Relaxed crystal structures

PrMoO4 (C2/c), relaxed in r2SCAN+U:
{"group": "C2/c", "cell": {"a": 7.177, "b": 11.442, "c": 5.149, "beta": 130.15}, "sites": [["Pr", "4e", 0, 0.1322, 0.25], ["Mo", "4e", 0, 0.5979, 0.25], ["O", "8f", 0.1381, 0.2974, 0.6427], ["O", "8f", 0.2334, 0.4658, 0.19]]}

KGdMo2O8 (P-1), relaxed in r2SCAN+U:
{"group": "P-1", "cell": {"a": 5.283, "b": 6.912, "c": 10.675, "alpha": 93.92, "beta": 102.9, "gamma": 112.5}, "sites": [["K", "2i", 0.1901, 0.3057, 0.0569], ["Gd", "2i", 0.3078, 0.1871, 0.4383], ["Mo", "2i", 0.0421, 0.4275, 0.6719], ["Mo", "2i", 0.425, 0.062, 0.7831], ["O", "2i", 0.0541, 0.3572, 0.3058], ["O", "2i", 0.1746, 0.0596, 0.6296], ["O", "2i", 0.2401, 0.4099, 0.8186], ["O", "2i", 0.2552, 1.0026, 0.9046], ["O", "2i", 0.2729, 0.8126, 0.4147], ["O", "2i", 0.2821, 0.4828, 0.5679], ["O", "2i", 0.2867, 0.6943, 0.159], ["O", "2i", 0.4309, 0.1271, 0.2495]]}

Sr2GaMoO6 (I4/m), relaxed in r2SCAN+U:
{"group": "I4/m", "cell": {"a": 5.577, "c": 7.787}, "sites": [["Sr", "4d", 0, 0.5, 0.25], ["Ga", "2a", 0, 0, 0], ["Mo", "2b", 0, 0, 0.5], ["O", "4e", 0, 0, 0.2563], ["O", "8h", 0.2177, 0.2777, 0]]}

Sr2FeNbO6 (I4/m), relaxed in r2SCAN+U:
{"group": "I4/m", "cell": {"a": 5.592, "c": 8.012}, "sites": [["Sr", "4d", 0, 0.5, 0.25], ["Fe", "2a", 0, 0, 0], ["Nb", "2b", 0, 0, 0.5], ["O", "4e", 0, 0, 0.2523], ["O", "8h", 0.2149, 0.2895, 0]]}
